Relaxed structures from a DFT study of an adatom of B on free-standing monolayer 2H-MoS2

They can include metastable forms and reference structures, such as a clean host or a free molecule. Learned potentials proposed many of the starting structures, and made any amorphous part.

A slab (BMo36S72, charge +2, net moment 1 μB), relaxed in HSE06:
109
Lattice="18.902 0 0 -9.451 16.3696 0 0 0 19" pbc="T T F"
S 6.297 1.823 7.834
S 9.455 1.823 7.834
S 4.724 4.546 7.836
S 7.876 4.548 7.828
S 11.028 4.546 7.836
S -3.151 7.263 7.842
S 0.002 7.263 7.842
S 3.153 7.27 7.833
S 6.303 7.274 7.829
S 9.45 7.275 7.828
S 12.6 7.27 7.833
S -4.729 10.001 7.831
S -1.575 9.999 7.831
S 1.58 10.001 7.831
S 4.732 10.004 7.834
S 7.877 10.005 7.836
S 11.021 10.005 7.834
S -6.312 12.737 7.843
S -3.154 12.734 7.831
S 0.005 12.734 7.831
S 3.163 12.737 7.843
S -4.735 15.467 7.843
S -1.575 15.465 7.832
S 1.586 15.467 7.843
S -0.017 1.808 7.906
S 3.136 1.829 7.852
S 12.617 1.829 7.851
S 15.771 1.808 7.906
S -1.574 4.532 7.865
S 1.577 4.528 7.852
S 14.176 4.528 7.851
S 6.318 12.74 7.852
S 9.435 12.74 7.852
S -7.889 15.467 7.865
S 4.739 15.468 7.865
S 7.877 15.481 7.906
Mo 3.143 0.004 9.406
Mo 6.301 0.005 9.383
Mo 9.452 0.005 9.383
Mo 12.609 0.004 9.405
Mo 1.576 2.728 9.407
Mo 4.727 2.731 9.391
Mo 7.876 2.732 9.38
Mo 11.026 2.731 9.391
Mo 14.177 2.728 9.407
Mo 0.001 5.448 9.405
Mo 15.752 5.448 9.405
Mo 3.154 5.456 9.391
Mo 6.303 5.457 9.38
Mo 9.45 5.457 9.38
Mo 12.599 5.456 9.39
Mo -1.575 8.182 9.384
Mo 1.58 8.182 9.382
Mo 4.73 8.183 9.38
Mo 7.877 8.183 9.38
Mo 11.023 8.183 9.38
Mo 14.173 8.182 9.382
Mo -3.151 10.912 9.378
Mo 0.002 10.912 9.378
Mo 3.155 10.911 9.383
Mo 6.304 10.91 9.391
Mo 9.45 10.91 9.391
Mo 12.597 10.911 9.383
Mo -4.727 13.642 9.385
Mo -1.575 13.643 9.378
Mo 1.578 13.643 9.385
Mo 4.734 13.645 9.405
Mo 7.877 13.641 9.408
Mo 11.019 13.645 9.406
Mo -1.574 2.759 9.46
Mo -9.424 16.354 9.461
Mo 6.276 16.354 9.46
S 6.308 1.821 10.933
S 9.445 1.822 10.933
S 12.587 1.826 10.95
S 7.877 4.55 10.93
S 1.59 4.557 10.95
S 4.736 4.553 10.936
S 11.017 4.553 10.936
S 14.163 4.557 10.949
S -3.155 7.284 10.936
S 0.006 7.284 10.936
S 3.157 7.28 10.933
S 6.304 7.274 10.93
S 9.45 7.274 10.929
S 12.596 7.28 10.933
S -4.725 10.003 10.928
S -1.574 10.006 10.927
S 1.576 10.003 10.928
S 4.725 9.996 10.933
S 7.877 9.992 10.937
S 11.028 9.996 10.933
S -6.295 12.723 10.937
S -3.147 12.73 10.928
S -0.001 12.73 10.928
S 3.146 12.723 10.936
S -4.715 15.46 10.937
S -1.575 15.46 10.929
S 1.566 15.46 10.937
B 17.327 0.909 11.028
S 3.166 1.826 10.95
S -1.574 4.591 10.975
S 6.3 12.715 10.95
S 9.453 12.715 10.95
S -7.838 15.438 10.977
S 4.689 15.438 10.976
S 0.015 1.827 11.169
S 15.74 1.827 11.171
S 7.877 15.444 11.172

A slab (BMo36S72, charge +1), relaxed in HSE06:
109
Lattice="18.902 0 0 -9.451 16.3696 0 0 0 19" pbc="T T F"
S 0 1.834 7.715
S 3.155 1.823 7.733
S 6.304 1.819 7.723
S 9.452 1.817 7.722
S 12.599 1.819 7.727
S 15.747 1.822 7.737
S -1.58 4.526 7.743
S 1.579 4.527 7.741
S 7.877 4.547 7.718
S 11.027 4.547 7.72
S 14.176 4.549 7.727
S 4.727 4.55 7.723
S -3.149 7.271 7.73
S 0 7.26 7.736
S 3.149 7.272 7.728
S 6.299 7.276 7.72
S 9.452 7.274 7.717
S 12.604 7.275 7.722
S -4.728 10.006 7.728
S -1.577 10.002 7.731
S 1.577 10.002 7.73
S 4.728 10.006 7.728
S 7.874 10.001 7.722
S 11.028 10 7.723
S -6.321 12.738 7.737
S -3.162 12.739 7.733
S 0 12.734 7.73
S 3.163 12.739 7.735
S 6.32 12.739 7.739
S 9.45 12.726 7.732
S -7.865 15.454 7.712
S -4.741 15.475 7.737
S -1.578 15.461 7.728
S 1.58 15.462 7.73
S 4.742 15.475 7.742
S 7.863 15.453 7.714
Mo 0 0 9.185
Mo 3.142 0.035 9.287
Mo 6.299 0.005 9.278
Mo 9.451 0.002 9.274
Mo 12.603 0.005 9.281
Mo 15.76 0.035 9.292
Mo 1.602 2.704 9.29
Mo 4.737 2.735 9.276
Mo 7.879 2.73 9.269
Mo 11.023 2.73 9.271
Mo 14.165 2.735 9.281
Mo 17.301 2.704 9.293
Mo 0 5.438 9.288
Mo 3.154 5.453 9.279
Mo 6.304 5.458 9.268
Mo 9.451 5.456 9.266
Mo 12.598 5.458 9.271
Mo 15.748 5.453 9.282
Mo -1.576 8.18 9.279
Mo 1.576 8.18 9.278
Mo 4.727 8.184 9.273
Mo 7.876 8.181 9.268
Mo 11.026 8.181 9.269
Mo 14.175 8.184 9.275
Mo -3.155 10.915 9.277
Mo 0 10.913 9.277
Mo 3.155 10.914 9.277
Mo 6.306 10.911 9.278
Mo 9.451 10.9 9.275
Mo 12.596 10.912 9.277
Mo -1.579 13.644 9.276
Mo 1.579 13.644 9.278
Mo 7.91 13.63 9.289
Mo 10.992 13.631 9.287
Mo -4.742 13.651 9.283
Mo 4.742 13.65 9.286
S 3.188 1.839 10.844
S 6.313 1.825 10.823
S 9.45 1.822 10.82
S 12.588 1.825 10.827
S 15.716 1.839 10.848
S -1.581 4.539 10.831
S 1.583 4.54 10.829
S 7.879 4.549 10.816
S 11.022 4.55 10.818
S 4.738 4.554 10.824
S 14.164 4.555 10.827
S -3.153 7.276 10.826
S 0 7.27 10.827
S 3.154 7.275 10.824
S 6.304 7.274 10.818
S 9.451 7.272 10.816
S 12.598 7.275 10.82
S -4.728 10.003 10.824
S -1.577 10.004 10.824
S 1.576 10.003 10.824
S 4.728 10.001 10.824
S 7.876 9.989 10.823
S 11.027 9.99 10.823
S -6.311 12.73 10.826
S -3.157 12.736 10.824
S -0.001 12.733 10.823
S 3.156 12.735 10.826
S 6.311 12.729 10.828
S 9.452 12.689 10.843
S -4.729 15.47 10.826
S -1.575 15.463 10.823
S 1.574 15.462 10.825
S 4.729 15.469 10.83
S 0.002 1.826 10.983
S -7.869 15.456 10.981
S 7.87 15.454 10.982
B 0.001 -0.001 11.288

A slab (BMo36S72, charge +1, net moment 2 μB), relaxed in HSE06:
109
Lattice="18.902 0 0 -9.451 16.3696 0 0 0 19" pbc="T T F"
S -7.825 15.424 7.731
S 7.825 15.424 7.728
S 3.146 1.832 7.809
S 6.299 1.821 7.796
S 9.451 1.819 7.792
S 12.602 1.822 7.796
S 15.755 1.834 7.807
S 0 1.876 7.761
S -1.575 4.535 7.822
S 1.575 4.534 7.822
S 4.722 4.55 7.8
S 7.874 4.546 7.792
S 11.027 4.547 7.791
S 14.18 4.551 7.799
S -3.147 7.272 7.804
S 0 7.266 7.811
S 3.147 7.272 7.803
S 6.297 7.272 7.793
S 9.451 7.27 7.79
S 12.605 7.272 7.794
S -4.724 10.001 7.797
S -1.575 10.002 7.801
S 1.576 10.002 7.801
S 4.725 10.001 7.796
S 7.872 9.992 7.789
S 11.031 9.992 7.79
S -6.308 12.723 7.793
S -3.158 12.736 7.8
S 0 12.733 7.798
S 3.158 12.736 7.799
S 6.309 12.723 7.791
S 9.452 12.707 7.783
S -4.73 15.472 7.8
S -1.577 15.462 7.796
S 1.576 15.462 7.795
S 4.729 15.473 7.797
Mo -9.451 16.367 9.117
Mo 3.146 0.024 9.347
Mo 6.301 0.003 9.346
Mo 9.451 0.002 9.343
Mo 12.601 0.004 9.344
Mo 15.755 0.028 9.343
Mo 7.877 2.729 9.341
Mo 11.024 2.73 9.341
Mo 14.172 2.735 9.35
Mo 6.302 5.456 9.344
Mo 9.451 5.454 9.339
Mo 12.6 5.456 9.344
Mo -4.726 8.184 9.347
Mo 4.726 8.184 9.346
Mo 7.875 8.177 9.339
Mo 11.027 8.178 9.34
Mo -3.154 10.915 9.346
Mo 0 10.915 9.347
Mo 3.154 10.915 9.345
Mo 6.303 10.908 9.343
Mo 9.451 10.894 9.338
Mo 12.599 10.908 9.344
Mo -4.739 13.648 9.345
Mo -1.578 13.644 9.344
Mo 1.578 13.645 9.344
Mo 4.74 13.648 9.343
Mo 7.902 13.619 9.328
Mo 11.003 13.62 9.331
Mo 1.576 2.717 9.379
Mo 4.73 2.735 9.351
Mo 17.325 2.717 9.378
Mo 0 5.449 9.366
Mo 3.153 5.457 9.357
Mo 15.749 5.457 9.357
Mo -1.575 8.184 9.353
Mo 1.576 8.184 9.353
S 3.175 1.828 10.905
S 6.309 1.821 10.894
S 9.451 1.82 10.89
S 12.592 1.822 10.893
S 15.726 1.829 10.904
S 7.879 4.547 10.89
S 11.023 4.547 10.89
S -1.585 4.555 10.911
S 1.585 4.555 10.911
S 4.735 4.553 10.9
S 14.167 4.553 10.9
S -3.154 7.281 10.9
S 0 7.279 10.905
S 3.154 7.281 10.9
S 6.303 7.273 10.892
S 9.451 7.27 10.888
S 12.599 7.273 10.892
S -4.727 10.004 10.894
S -1.576 10.009 10.896
S 1.577 10.009 10.896
S 4.728 10.004 10.893
S 7.875 9.99 10.889
S 11.027 9.99 10.89
S -6.312 12.731 10.888
S -3.158 12.737 10.891
S 0.001 12.736 10.892
S 3.159 12.738 10.89
S 6.314 12.732 10.885
S 9.451 12.696 10.886
S -4.727 15.467 10.889
S -1.574 15.462 10.892
S 1.575 15.462 10.892
S 4.729 15.468 10.886
S -7.895 15.477 10.977
S 7.907 15.484 10.952
S 0 1.922 11.161
B 0.01 0.104 11.272

A slab (BMo36S72, net moment 1 μB), relaxed in HSE06:
109
Lattice="18.902 0 0 -9.451 16.3696 0 0 0 19" pbc="T T F"
S 3.192 1.82 7.599
S 6.333 1.821 7.642
S -0.013 1.937 7.649
S 1.576 4.623 7.642
S -7.818 15.378 7.622
S -4.686 15.431 7.641
S 9.472 1.822 7.683
S 12.62 1.82 7.734
S 14.182 4.537 7.749
S 4.737 4.577 7.657
S 7.892 4.565 7.681
S 11.038 4.556 7.714
S -3.155 7.262 7.74
S -0.012 7.277 7.717
S 3.155 7.306 7.692
S 6.312 7.302 7.704
S 9.455 7.294 7.723
S 12.6 7.279 7.735
S -4.732 9.992 7.727
S -1.577 9.992 7.715
S 1.579 10.007 7.714
S 4.737 10.023 7.732
S 11.009 10.017 7.75
S -6.314 12.707 7.717
S -3.144 12.71 7.69
S 0.011 12.721 7.701
S 3.168 12.736 7.74
S -1.551 15.447 7.668
S 1.593 15.453 7.708
S 15.753 1.763 7.823
S -1.599 4.523 7.763
S 7.88 10.027 7.756
S 6.324 12.759 7.816
S 9.39 12.752 7.806
S 4.761 15.463 7.802
S 7.86 15.45 7.874
Mo 0.142 0.115 9.114
Mo 1.629 2.785 9.118
Mo 6.318 -0.001 9.195
Mo 9.45 -0.001 9.231
Mo 4.746 2.731 9.173
Mo 7.883 2.731 9.213
Mo 3.156 5.474 9.216
Mo 6.306 5.463 9.225
Mo -4.712 13.639 9.228
Mo -1.572 13.637 9.232
Mo -6.261 16.361 9.163
Mo 12.579 -0.001 9.286
Mo 11.022 2.732 9.256
Mo 14.163 2.731 9.313
Mo 17.325 2.713 9.33
Mo 0 5.457 9.261
Mo 9.452 5.461 9.252
Mo 12.598 5.458 9.281
Mo 15.746 5.454 9.301
Mo -4.726 8.183 9.283
Mo -1.575 8.184 9.273
Mo 1.575 8.185 9.255
Mo 4.726 8.188 9.257
Mo 7.876 8.188 9.277
Mo 11.024 8.188 9.283
Mo -6.296 10.909 9.281
Mo -3.148 10.909 9.26
Mo -0.002 10.91 9.258
Mo 3.144 10.91 9.277
Mo 6.294 10.904 9.313
Mo 9.447 10.917 9.321
Mo -7.871 13.633 9.274
Mo 1.567 13.637 9.263
Mo 4.702 13.633 9.332
Mo 7.846 13.64 9.432
Mo 6.27 16.346 9.436
S 3.16 1.825 10.696
S 6.296 1.82 10.74
S 4.728 4.531 10.747
S -7.826 15.503 10.725
S -4.711 15.479 10.744
B 17.887 0.135 10.825
S 9.43 1.818 10.78
S 12.56 1.825 10.832
S 1.597 4.52 10.76
S 7.865 4.538 10.776
S 11.009 4.546 10.81
S -1.558 4.561 10.839
S 14.16 4.562 10.848
S -3.146 7.284 10.834
S 0.009 7.272 10.811
S 3.151 7.262 10.793
S 6.294 7.257 10.8
S 9.446 7.264 10.819
S 12.598 7.276 10.83
S -4.715 10.008 10.824
S -1.573 10.008 10.813
S 1.564 9.994 10.812
S 4.703 9.977 10.83
S 11.041 9.998 10.843
S -6.272 12.745 10.807
S -3.146 12.743 10.788
S -0.017 12.732 10.799
S 3.105 12.713 10.841
S -1.585 15.467 10.767
S 1.533 15.458 10.808
S 15.694 1.858 10.905
S 7.873 9.981 10.854
S 6.234 12.662 10.898
S 9.494 12.729 10.882
S 4.605 15.449 10.885
S -0.109 1.688 11.021
S 7.461 15.195 11.401

A slab (BMo36S72, net moment 3 μB), relaxed in HSE06:
109
Lattice="18.902 0 0 -9.451 16.3696 0 0 0 19" pbc="T T F"
S 0 1.946 7.784
S -7.766 15.396 7.785
S 7.767 15.397 7.786
S 3.167 1.828 7.901
S 6.309 1.818 7.91
S 9.451 1.816 7.915
S 12.594 1.818 7.91
S 15.735 1.828 7.901
S 7.877 4.547 7.913
S 11.025 4.548 7.913
S -1.584 4.559 7.904
S 1.585 4.559 7.904
S 4.729 4.554 7.91
S 14.174 4.555 7.91
S -3.149 7.28 7.917
S 0 7.276 7.918
S 3.15 7.28 7.917
S 6.299 7.276 7.914
S 9.451 7.274 7.913
S 12.604 7.276 7.914
S -4.721 10.002 7.917
S -1.574 10.004 7.92
S 1.574 10.004 7.92
S 4.722 10.002 7.917
S 7.871 9.997 7.909
S 11.032 9.997 7.91
S -6.295 12.718 7.905
S -3.149 12.732 7.918
S 0 12.731 7.92
S 3.15 12.731 7.918
S 6.296 12.718 7.904
S 9.451 12.712 7.9
S -4.711 15.463 7.905
S -1.571 15.457 7.917
S 1.572 15.457 7.917
S 4.712 15.463 7.904
Mo 0.001 0.001 9.027
Mo 3.159 0.01 9.438
Mo 15.744 0.011 9.437
Mo 1.589 2.73 9.437
Mo 17.313 2.73 9.437
Mo 7.882 13.628 9.437
Mo 11.021 13.628 9.437
Mo 6.305 0 9.462
Mo 9.451 0 9.466
Mo 12.598 0 9.461
Mo 4.735 2.733 9.453
Mo 7.878 2.729 9.461
Mo 11.024 2.729 9.461
Mo 14.168 2.733 9.454
Mo -3.152 5.46 9.461
Mo 0 5.45 9.458
Mo 3.152 5.46 9.461
Mo 6.302 5.458 9.46
Mo 9.451 5.456 9.461
Mo 12.6 5.458 9.461
Mo -4.725 8.185 9.465
Mo -1.575 8.185 9.466
Mo 1.575 8.185 9.466
Mo 4.726 8.185 9.465
Mo 7.875 8.182 9.46
Mo 11.027 8.182 9.461
Mo -6.298 10.91 9.461
Mo -3.15 10.913 9.467
Mo 0 10.913 9.468
Mo 3.151 10.913 9.466
Mo 6.299 10.91 9.461
Mo 9.451 10.902 9.453
Mo -4.731 13.644 9.458
Mo -1.575 13.641 9.467
Mo 1.576 13.641 9.467
Mo 4.731 13.645 9.458
S 3.16 1.824 10.984
S 6.303 1.821 11.007
S 9.451 1.82 11.011
S 12.599 1.821 11.007
S 15.742 1.824 10.984
S -1.577 4.538 11
S 1.578 4.539 11
S 4.729 4.548 11.007
S 7.877 4.548 11.008
S 11.026 4.548 11.008
S 14.174 4.548 11.007
S -3.15 7.275 11.013
S 0 7.268 11.011
S 3.151 7.275 11.012
S 6.302 7.275 11.01
S 9.451 7.274 11.008
S 12.6 7.275 11.011
S -4.726 10.004 11.013
S -1.575 10.003 11.015
S 1.576 10.003 11.015
S 4.726 10.004 11.012
S 7.877 10 11.007
S 11.026 10 11.007
S -6.309 12.734 11
S -3.157 12.736 11.011
S 0.001 12.732 11.015
S 3.158 12.736 11.011
S 6.31 12.734 10.999
S 9.451 12.72 10.984
S -4.732 15.466 11
S -1.575 15.46 11.013
S 1.577 15.46 11.013
S 4.733 15.466 11
S 0 1.843 11.136
S -7.855 15.448 11.137
S 7.856 15.448 11.138
B 0 0 11.216

A slab (BMo36S72, charge -1, net moment 2 μB), relaxed in r2SCAN+rVV10:
109
Lattice="19.0338 0 0 -9.5169 16.4837 0 0 0 19" pbc="T T F"
S 0 1.967 7.792
S -7.815 15.499 7.793
S 7.816 15.5 7.794
S 3.184 1.837 7.921
S 6.351 1.828 7.935
S 9.517 1.827 7.942
S 12.684 1.828 7.935
S 15.851 1.837 7.921
S -1.594 4.597 7.923
S 1.594 4.597 7.923
S 4.759 4.585 7.935
S 7.931 4.578 7.941
S 11.103 4.578 7.941
S 14.275 4.585 7.935
S -3.171 7.332 7.943
S 0 7.332 7.942
S 3.171 7.332 7.943
S 6.341 7.327 7.942
S 9.517 7.325 7.941
S 12.693 7.327 7.943
S -4.752 10.071 7.944
S -1.584 10.074 7.947
S 1.584 10.074 7.947
S 4.753 10.071 7.944
S 7.925 10.069 7.935
S 11.109 10.069 7.935
S -6.333 12.804 7.923
S -3.167 12.817 7.942
S 0 12.818 7.946
S 3.168 12.817 7.942
S 6.334 12.804 7.923
S 9.517 12.807 7.921
S -4.739 15.565 7.923
S -1.581 15.563 7.943
S 1.582 15.563 7.943
S 4.74 15.565 7.923
Mo 0.001 0.002 9.014
Mo 3.178 0.001 9.456
Mo 15.857 0.001 9.457
Mo 4.762 2.749 9.483
Mo 7.931 2.745 9.495
Mo 11.103 2.745 9.495
Mo 14.272 2.749 9.483
Mo 1.591 2.751 9.456
Mo 17.443 2.751 9.456
Mo -3.17 5.498 9.493
Mo 0 5.493 9.488
Mo 3.17 5.498 9.493
Mo 6.344 5.495 9.495
Mo 9.517 5.494 9.496
Mo 12.691 5.495 9.495
Mo -4.756 8.243 9.501
Mo -1.585 8.243 9.501
Mo 1.585 8.243 9.501
Mo 4.757 8.243 9.5
Mo 7.929 8.241 9.495
Mo 11.105 8.241 9.495
Mo -6.34 10.989 9.493
Mo -3.17 10.989 9.501
Mo 0 10.989 9.504
Mo 3.171 10.989 9.501
Mo 6.341 10.989 9.493
Mo 9.517 10.984 9.483
Mo -4.76 13.737 9.488
Mo -1.585 13.734 9.501
Mo 1.586 13.734 9.501
Mo 4.761 13.737 9.488
Mo 7.931 13.729 9.458
Mo 11.104 13.729 9.457
Mo -3.17 16.479 9.493
Mo 0 16.481 9.5
Mo 3.171 16.479 9.493
S 3.17 1.829 11.019
S 6.34 1.83 11.046
S 12.695 1.83 11.046
S 15.864 1.83 11.02
S -1.581 4.564 11.035
S 1.582 4.563 11.035
S 4.756 4.574 11.046
S 14.279 4.574 11.046
S 7.933 10.077 11.047
S 11.101 10.077 11.047
S -6.355 12.832 11.036
S 6.355 12.832 11.036
S 9.517 12.822 11.02
S -4.774 15.571 11.035
S 4.775 15.571 11.036
B 0 -0.001 11.141
S 9.517 1.831 11.053
S 7.929 4.577 11.05
S 11.105 4.577 11.05
S -3.17 7.323 11.055
S 0 7.318 11.052
S 3.17 7.323 11.055
S 6.345 7.325 11.053
S 9.517 7.327 11.05
S 12.689 7.325 11.053
S -4.759 10.076 11.055
S -1.586 10.073 11.059
S 1.587 10.073 11.059
S 4.76 10.076 11.055
S -3.179 12.824 11.052
S 0 12.82 11.059
S 3.18 12.824 11.053
S -1.589 15.567 11.055
S 1.59 15.567 11.055
S 0 1.852 11.204
S -7.912 15.556 11.206
S 7.912 15.556 11.208

A slab (BMo36S72, charge -1), relaxed in r2SCAN+rVV10:
109
Lattice="19.0338 0 0 -9.5169 16.4837 0 0 0 19" pbc="T T F"
S -0.093 2.056 7.684
S -7.782 15.374 7.683
S 3.144 1.815 7.817
S 6.344 1.817 7.843
S 4.746 4.584 7.843
S 1.578 4.66 7.817
S -4.691 15.519 7.817
S 9.52 1.826 7.875
S 12.683 1.832 7.897
S 15.822 1.826 7.907
S -1.626 4.623 7.88
S 7.927 4.576 7.871
S 11.101 4.579 7.893
S 14.264 4.589 7.904
S -3.179 7.338 7.905
S 6.341 7.33 7.875
S 9.516 7.323 7.893
S 12.689 7.325 7.906
S -0.009 7.356 7.88
S 3.174 7.36 7.867
S -4.751 10.06 7.904
S -1.578 10.077 7.893
S 1.597 10.091 7.884
S 4.771 10.094 7.886
S 7.929 10.067 7.897
S 11.107 10.058 7.904
S -6.325 12.763 7.879
S -3.15 12.796 7.88
S 0.022 12.819 7.884
S 3.201 12.836 7.898
S 6.383 12.849 7.913
S 9.493 12.788 7.907
S -1.555 15.551 7.867
S 1.611 15.567 7.886
S 4.803 15.586 7.913
S 8.047 15.635 8.006
Mo 0.444 0.255 9.02
Mo 1.507 2.83 9.335
Mo -6.311 16.373 9.334
Mo 4.739 2.735 9.37
Mo 7.916 2.736 9.415
Mo 11.09 2.745 9.444
Mo 17.39 2.785 9.423
Mo -0.001 5.52 9.422
Mo 3.164 5.515 9.405
Mo 6.328 5.486 9.416
Mo 9.506 5.488 9.439
Mo 7.923 8.23 9.444
Mo 1.589 8.258 9.434
Mo 4.76 8.253 9.432
Mo 0.012 10.995 9.445
Mo 3.184 10.999 9.445
Mo -4.736 13.722 9.421
Mo -1.57 13.729 9.434
Mo 1.601 13.741 9.445
Mo 11.108 13.667 9.423
Mo -3.157 16.465 9.404
Mo 0.011 16.478 9.431
Mo 12.698 0 9.454
Mo 15.863 0.032 9.493
Mo 14.252 2.76 9.459
Mo -3.182 5.512 9.46
Mo 12.679 5.496 9.458
Mo -4.759 8.241 9.465
Mo 11.1 8.232 9.458
Mo -1.584 8.254 9.452
Mo -6.333 10.97 9.46
Mo -3.16 10.983 9.452
Mo 6.35 10.996 9.454
Mo 9.517 10.962 9.459
Mo 4.783 13.75 9.463
Mo 7.96 13.721 9.493
S 3.115 1.798 10.85
S 6.305 1.823 10.948
S 4.733 4.548 10.948
S -0.039 1.816 11.04
S 9.493 1.826 10.985
S 12.668 1.834 11.009
S 15.84 1.86 11.011
S -1.581 4.598 10.997
S 1.583 4.585 10.959
S 7.905 4.563 10.976
S 11.083 4.573 11.003
S 14.263 4.589 11.017
S -3.166 7.337 11.018
S 0.009 7.334 10.994
S 3.174 7.328 10.979
S 6.329 7.307 10.985
S 9.503 7.311 11.003
S 12.683 7.322 11.017
S -4.745 10.072 11.018
S -1.571 10.081 11.008
S 1.597 10.08 10.998
S 4.762 10.073 10.999
S 7.923 10.053 11.009
S 11.107 10.057 11.017
S -6.324 12.815 10.997
S -3.16 12.824 10.993
S 0.012 12.826 10.998
S 3.185 12.827 11.004
S 6.352 12.81 11.024
S 9.532 12.787 11.01
S -7.962 15.54 11.04
S -4.754 15.561 10.959
S -1.582 15.567 10.978
S 1.588 15.569 10.999
S 4.753 15.579 11.024
B 9.362 16.393 10.959
S 7.818 15.502 11.317

A slab (BMo36S72, charge -1, net moment 2 μB), relaxed in r2SCAN+rVV10:
109
Lattice="19.0338 0 0 -9.5169 16.4837 0 0 0 19" pbc="T T F"
S 3.192 1.83 7.444
S 6.355 1.829 7.483
S 9.52 1.826 7.497
S 12.688 1.823 7.498
S -0.008 1.897 7.452
S 15.854 1.851 7.482
S -1.591 4.59 7.509
S 1.591 4.621 7.466
S 4.759 4.592 7.494
S 7.931 4.585 7.502
S 11.102 4.585 7.503
S 14.273 4.594 7.5
S -3.171 7.336 7.518
S 0.001 7.339 7.517
S 3.175 7.344 7.518
S 6.344 7.339 7.525
S 9.512 7.337 7.525
S 12.686 7.339 7.518
S -4.76 10.077 7.525
S -1.581 10.078 7.523
S 1.595 10.082 7.534
S 11.09 10.087 7.543
S -6.356 12.81 7.525
S -3.165 12.812 7.511
S 0.013 12.816 7.523
S -7.902 15.515 7.458
S -4.738 15.549 7.479
S 4.77 15.54 7.529
S -1.573 15.558 7.499
S 1.595 15.554 7.512
S 4.765 10.087 7.552
S 7.927 10.087 7.557
S 3.197 12.822 7.555
S 6.381 12.845 7.628
S 9.461 12.843 7.612
S 7.927 15.524 7.597
Mo 0.034 0.075 8.953
Mo 4.759 2.743 9.027
Mo 7.93 2.745 9.048
Mo 1.602 2.773 8.961
Mo 14.266 2.761 9.047
Mo -6.333 16.481 9.011
Mo -3.166 16.481 9.042
Mo 12.692 -0.002 9.062
Mo 15.873 0.071 9.05
Mo 11.101 2.747 9.052
Mo 17.435 2.747 9.06
Mo -3.175 5.5 9.065
Mo 0.001 5.497 9.059
Mo 3.167 5.499 9.053
Mo 6.343 5.493 9.061
Mo 9.516 5.493 9.064
Mo 12.688 5.499 9.062
Mo -4.757 8.245 9.076
Mo -1.584 8.247 9.076
Mo 1.586 8.245 9.08
Mo 4.755 8.239 9.088
Mo 7.929 8.239 9.092
Mo 11.103 8.242 9.082
Mo -6.34 10.989 9.088
Mo -3.168 10.99 9.076
Mo 0.002 10.991 9.084
Mo 3.17 10.99 9.105
Mo 6.342 10.976 9.129
Mo 9.516 10.982 9.122
Mo -4.751 13.735 9.059
Mo -1.582 13.735 9.066
Mo 1.588 13.737 9.086
Mo 4.763 13.735 9.137
Mo 11.104 13.729 9.094
Mo 0.005 16.481 9.058
Mo 7.921 13.741 9.257
B 17.693 0.049 10.647
S 3.142 1.829 10.559
S 6.334 1.829 10.594
S 9.514 1.833 10.607
S 12.685 1.836 10.606
S 15.834 1.854 10.634
S 1.573 4.536 10.593
S -1.582 4.577 10.612
S 4.749 4.561 10.599
S 7.927 4.568 10.612
S 11.103 4.573 10.613
S 14.273 4.58 10.616
S -3.171 7.325 10.628
S -0.001 7.318 10.627
S 3.164 7.309 10.632
S 6.34 7.307 10.636
S 9.52 7.312 10.634
S 12.692 7.32 10.629
S -4.75 10.073 10.637
S -1.587 10.075 10.636
S 1.577 10.068 10.647
S -6.325 12.829 10.636
S -3.169 12.829 10.623
S -0.006 12.826 10.635
S -7.939 15.61 10.554
S -4.764 15.582 10.593
S -1.588 15.574 10.61
S 1.589 15.579 10.625
S 4.784 15.612 10.628
S 7.934 10.049 10.674
S 4.742 10.051 10.663
S 11.12 10.06 10.652
S 3.153 12.823 10.666
S 6.293 12.764 10.714
S 9.573 12.786 10.698
S -0.251 1.613 10.806
S 7.883 15.079 11.556
